Relaxed structures: P63/mmc Hf(0001) on Fm-3m Cu(111)

4 cells of Hf(0001) on 7 of Cu(111), with [2-1-10] along [2-31]; the film is strained by +4.9% and +4.9% in the plane and −1.9% along its normal. The learned potential PET-MAD placed the film on the substrate, for up to three pairs of terminations. DFT then relaxed up to 6 Å on each side of the interface, with the rest of the substrate held and the rest of the film rigid, and the same atoms of each slab alone.

The interface (Cu42Hf20), relaxed in r2SCAN+rVV10:
62
Lattice="-1.262 6.5574 0 -5.0479 -4.3716 0 0 0 35.84" pbc="T T F"
Cu -5.047 -1.462 6.779
Cu -2.523 -1.462 6.779
Cu -3.785 0.724 6.779
Cu -1.261 0.724 6.779
Cu -5.047 2.91 6.779
Cu -2.523 2.91 6.779
Cu -1.261 5.095 6.779
Cu -5.048 -2.92 8.806
Cu -3.786 -0.734 8.806
Cu -1.262 -0.734 8.806
Cu -5.048 1.452 8.806
Cu -2.524 1.452 8.806
Cu -3.786 3.638 8.806
Cu -1.262 3.638 8.806
Cu -3.781 -2.184 10.838
Cu -5.043 0.002 10.838
Cu -2.519 0.002 10.838
Cu -6.305 2.188 10.838
Cu -3.781 2.188 10.838
Cu -1.257 2.188 10.838
Cu -2.519 4.374 10.838
Cu -5.041 -1.465 12.88
Cu -2.511 -1.463 12.886
Cu -3.775 0.734 12.882
Cu -1.259 0.728 12.924
Cu -5.044 2.926 12.883
Cu -2.53 2.908 12.886
Cu -1.266 5.102 12.88
Cu -3.743 -0.73 14.891
Cu -5.061 1.484 14.884
Cu -1.266 3.602 14.884
Cu -5.012 -2.93 14.982
Cu -1.276 -0.757 14.983
Cu -2.521 1.478 14.989
Cu -3.78 3.636 14.973
Cu -5.04 0.006 16.768
Cu -3.628 -2.021 17.077
Cu -2.572 0.184 17.1
Cu -1.043 2.144 17.085
Cu -3.986 2.221 17.081
Cu -2.437 4.152 17.066
Cu -1.385 6.406 17.084
Hf -4.349 -3.314 19.316
Hf -1.859 -1.146 19.317
Hf -4.992 -0.044 19.284
Hf -2.492 2.16 19.318
Hf -3.118 0.324 21.712
Hf -0.58 2.517 21.709
Hf -3.741 3.604 21.721
Hf -1.213 5.779 21.708
Hf -4.37 -3.314 24.155
Hf -1.847 -1.128 24.155
Hf -5.002 -0.035 24.155
Hf -2.478 2.15 24.155
Hf -3.111 0.326 26.676
Hf -0.587 2.512 26.676
Hf -3.742 3.605 26.676
Hf -1.218 5.791 26.676
Hf -4.373 -3.319 29.026
Hf -1.849 -1.133 29.026
Hf -5.004 -0.04 29.026
Hf -2.48 2.145 29.026

The strained slab of P63/mmc Hf(0001) alone (Hf20), relaxed in r2SCAN+rVV10:
20
Lattice="-1.262 6.5574 0 -5.0479 -4.3716 0 0 0 23.04" pbc="T T F"
Hf -4.364 -3.32 6.737
Hf -1.839 -1.131 6.737
Hf -4.996 -0.038 6.737
Hf -2.472 2.146 6.736
Hf -3.104 0.32 9.039
Hf -0.58 2.506 9.038
Hf -3.735 3.599 9.039
Hf -1.211 5.785 9.04
Hf -4.364 -3.318 11.52
Hf -1.84 -1.132 11.52
Hf -4.995 -0.039 11.52
Hf -2.471 2.147 11.52
Hf -3.105 0.322 14.041
Hf -0.581 2.508 14.041
Hf -3.736 3.601 14.041
Hf -1.212 5.787 14.041
Hf -4.367 -3.323 16.391
Hf -1.843 -1.137 16.391
Hf -4.998 -0.044 16.391
Hf -2.474 2.142 16.391
